Relaxed point defects in SrPbFSI (P4/nmm)

Each is one defect in a periodic cell, named by the atoms that it adds and removes. Nearby atoms may have rearranged, and its site needn't be the most stable one. Unless it was free, the lattice is the bulk crystal's, which may come from another functional.

One interstitial H atom (F10HI10Pb10S10Sr10, charge +1), loosely relaxed in r2SCAN:
51
Lattice="-4.233 -8.466 0 -8.466 4.233 0 4.233 0 -16.6277" pbc="T T T"
F -1.058 -7.408 -16.624
F -3.171 -5.292 -16.621
F 1.069 -5.289 -16.605
F -5.288 -3.165 -16.606
F -1.057 -3.178 -16.616
F -3.189 -1.058 -16.598
F 1.058 -1.058 -16.613
F -5.294 1.047 -16.607
F -1.058 1.067 -16.614
F -3.177 3.172 -16.622
Sr -7.414 -3.182 -15.276
Sr -3.168 -3.183 -15.269
Sr 1.053 -3.17 -15.268
Sr -3.171 1.067 -15.269
Sr 1.061 1.061 -15.267
I -5.29 -5.281 -13.613
I -1.049 -5.3 -13.608
I -5.291 -1.061 -13.579
I -1.063 -1.056 -13.612
I -5.297 3.166 -13.615
Pb -5.273 -1.058 -10.074
Pb -5.262 -5.279 -9.742
Pb -1.026 -5.32 -9.738
Pb -1.065 -1.035 -9.747
S -3.199 0.977 -9.653
Pb -5.312 3.164 -9.739
S -3.17 -7.411 -9.645
S -7.371 -3.099 -9.637
S -3.249 -3.129 -9.638
S -7.321 1.003 -9.621
S -5.294 -5.3 -7.03
S -1.066 -5.285 -7.022
S -1.052 -1.066 -7.027
S -5.289 3.173 -7.026
Pb -3.172 -7.407 -6.934
Pb -7.468 -3.245 -6.929
Pb -3.106 -3.248 -6.936
Pb -7.472 1.122 -6.919
Pb -3.109 1.126 -6.947
S -5.295 -1.056 -6.843
H -5.241 -1.068 -5.484
I -3.175 -7.407 -2.996
I -7.402 -3.172 -3.004
I -3.186 -3.161 -2.998
I -7.411 1.055 -2.999
I -3.186 1.054 -3.008
Sr -9.522 -5.287 -1.341
Sr -5.287 -5.293 -1.343
Sr -9.526 -1.058 -1.349
Sr -5.297 -1.055 -1.316
Sr -1.062 -1.061 -1.341

One interstitial H atom (F10HI10Pb10S10Sr10, charge -1), relaxed in r2SCAN:
51
Lattice="-4.233 -8.466 0 -8.466 4.233 0 4.233 0 -16.6277" pbc="T T T"
F -5.299 1.071 -16.623
H -5.356 -1.654 -15.56
Sr -7.294 -3.11 -15.441
Sr -3.348 -3.097 -15.391
Sr 1.094 -3.228 -15.253
Sr -3.215 1.034 -15.26
Sr 1.059 1.081 -15.347
I -1.078 -5.254 -13.702
I -5.301 -5.226 -13.655
I -1.046 -1.058 -13.676
I -5.255 3.371 -13.722
I -5.219 -0.438 -12.932
Pb -5.28 -5.259 -9.667
Pb -1.036 -5.266 -9.692
Pb -1.055 -1.04 -9.674
Pb -5.275 3.18 -9.697
S -3.161 -7.39 -9.627
S -7.398 -3.157 -9.604
S -3.163 -3.153 -9.585
Pb -5.276 -1.022 -9.596
S -7.396 1.076 -9.567
S -3.158 1.075 -9.56
S -5.27 -5.262 -6.961
S -1.041 -5.275 -6.982
S -1.049 -1.028 -6.964
S -5.283 3.197 -6.981
Pb -3.156 -7.387 -6.92
Pb -7.396 -3.144 -6.893
Pb -3.17 -3.14 -6.877
Pb -7.388 1.07 -6.869
Pb -3.161 1.076 -6.866
S -5.275 -1.028 -6.814
I -3.228 -7.439 -3.076
I -7.41 -3.201 -3.092
I -7.473 0.961 -3.062
I -3.165 0.972 -3.078
I -3.156 -3.208 -3.03
Sr -9.556 -5.458 -1.537
Sr -5.359 -5.274 -1.41
Sr -5.268 -1.11 -1.379
Sr -1.05 -1.086 -1.348
Sr -9.55 -1.133 -1.235
F -9.532 -3.478 -0.342
F -5.299 -7.398 -0.096
F -7.445 -5.324 -0.084
F -3.329 -5.239 -0.117
F -7.319 -1.02 -0.082
F -7.406 3.109 -0.062
F -5.339 -3.172 -0.034
F -3.169 -1.083 -0.027
F -5.294 1.022 -0.048

One interstitial H atom (F10HI10Pb10S10Sr10, atomic moments summing to 0.4 μB), loosely relaxed in r2SCAN:
51
Lattice="-4.233 -8.466 0 -8.466 4.233 0 4.233 0 -16.6277" pbc="T T T"
F -1.054 -7.411 -16.618
F -3.169 -5.308 -16.605
F 1.063 -5.29 -16.616
F -5.299 -3.177 -16.608
F -1.041 -3.174 -16.611
F 1.063 -1.059 -16.62
F -3.167 -1.046 -16.611
F -5.287 1.061 -16.621
F -1.054 1.058 -16.618
F -3.175 3.173 -16.618
Sr -7.408 -3.176 -15.268
Sr -3.168 -3.175 -15.289
Sr 1.065 -3.175 -15.268
Sr -3.169 1.061 -15.269
Sr 1.061 1.051 -15.265
I -5.283 -5.289 -13.636
I -1.053 -5.293 -13.634
I -5.288 -1.061 -13.637
I -1.06 -1.06 -13.625
I -5.293 3.169 -13.635
H -7.403 -3.169 -11.623
S -7.403 -3.173 -10.26
Pb -5.231 -5.352 -9.773
Pb -1.111 -5.231 -9.772
Pb -1.052 -1.061 -9.753
Pb -5.234 -1.006 -9.783
Pb -5.338 3.12 -9.783
S -3.164 -7.42 -9.715
S -3.175 -3.163 -9.711
S -7.413 1.053 -9.714
S -3.159 1.061 -9.716
S -5.272 -5.299 -7.078
S -1.069 -5.283 -7.076
S -1.055 -1.059 -7.054
S -5.281 -1.046 -7.091
S -5.293 3.163 -7.092
Pb -3.15 -7.419 -6.993
Pb -3.193 -3.17 -6.988
Pb -7.412 1.044 -6.994
Pb -3.163 1.071 -6.995
Pb -7.403 -3.174 -6.839
I -3.162 -7.413 -2.984
I -3.171 -3.174 -2.995
I -7.406 1.058 -2.991
I -3.171 1.062 -2.988
I -7.399 -3.177 -2.875
Sr -9.519 -5.292 -1.328
Sr -5.286 -5.292 -1.328
Sr -9.519 -1.059 -1.329
Sr -5.287 -1.059 -1.334
Sr -1.054 -1.059 -1.339
